Relaxed structures: P-6m2 TaN(10-10) on I-43d Bi4Si3O12(110)

9 cells of TaN(10-10) on 1 of Bi4Si3O12(110), with [1-210] along [1-1-1]; the film is strained by +0.9% and −3.3% in the plane and +0.5% along its normal. The learned potential PET-MAD placed the film on the substrate, for up to three pairs of terminations. DFT then relaxed up to 6 Å on each side of the interface, with the rest of the substrate held and the rest of the film rigid, and the same atoms of each slab alone.

The strained slab of P-6m2 TaN(10-10) alone (45 N and 45 Ta atoms), relaxed in r2SCAN+rVV10:
90
Lattice="8.8671 0 0 -2.9557 8.3599 0 0 0 24" pbc="T T F"
N 2.27 1.026 6.575
N 5.226 1.026 6.574
N 8.181 1.026 6.575
N -0.686 3.813 6.574
N 2.27 3.813 6.575
N 5.226 3.813 6.574
N -0.686 6.6 6.575
N 2.27 6.6 6.575
N 5.226 6.6 6.574
Ta 0.792 2.42 7.182
Ta 3.748 2.42 7.182
Ta 6.704 2.42 7.182
Ta 0.792 5.207 7.182
Ta 3.748 5.207 7.182
Ta 6.704 5.207 7.182
Ta -2.163 7.993 7.182
Ta 0.792 7.993 7.182
Ta 3.748 7.993 7.182
N 0.792 1.027 8.937
N 3.748 1.027 8.937
N 6.704 1.027 8.937
N 0.792 3.813 8.937
N 3.748 3.813 8.937
N 6.704 3.813 8.937
N -2.163 6.6 8.937
N 0.792 6.6 8.937
N 3.748 6.6 8.937
Ta -0.686 2.42 9.786
Ta 2.27 2.42 9.786
Ta 5.226 2.42 9.786
Ta -0.686 5.207 9.786
Ta 2.27 5.207 9.786
Ta 5.226 5.207 9.786
Ta -0.686 7.993 9.786
Ta 2.27 7.993 9.786
Ta 5.226 7.993 9.786
N 2.27 1.027 11.495
N 5.226 1.027 11.495
N 8.181 1.027 11.495
N -0.686 3.813 11.495
N 2.27 3.813 11.495
N 5.226 3.813 11.495
N -0.686 6.6 11.495
N 2.27 6.6 11.495
N 5.226 6.6 11.495
Ta 0.792 2.42 12.345
Ta 3.748 2.42 12.345
Ta 6.704 2.42 12.345
Ta 0.792 5.206 12.345
Ta 3.748 5.206 12.345
Ta 6.703 5.206 12.345
Ta -2.163 7.993 12.345
Ta 0.792 7.993 12.345
Ta 3.748 7.993 12.345
N 0.793 1.025 14.036
N 3.748 1.025 14.036
N 6.704 1.025 14.036
N 0.793 3.812 14.036
N 3.748 3.812 14.036
N 6.704 3.812 14.036
N -2.163 6.598 14.036
N 0.793 6.598 14.036
N 3.748 6.598 14.036
Ta -0.685 2.421 14.887
Ta 2.27 2.421 14.887
Ta 5.226 2.421 14.887
Ta -0.685 5.208 14.887
Ta 2.27 5.208 14.887
Ta 5.226 5.208 14.887
Ta -0.685 7.995 14.887
Ta 2.27 7.995 14.887
Ta 5.226 7.995 14.887
N 2.274 1.025 16.581
N 5.23 1.025 16.581
N 8.185 1.025 16.581
N -0.682 3.812 16.581
N 2.274 3.812 16.581
N 5.23 3.812 16.581
N -0.682 6.598 16.581
N 2.274 6.598 16.581
N 5.23 6.598 16.581
Ta 0.795 2.421 17.427
Ta 3.751 2.421 17.427
Ta 6.707 2.421 17.427
Ta 0.795 5.208 17.427
Ta 3.751 5.208 17.427
Ta 6.707 5.208 17.427
Ta -2.16 7.995 17.427
Ta 0.795 7.995 17.427
Ta 3.751 7.995 17.427
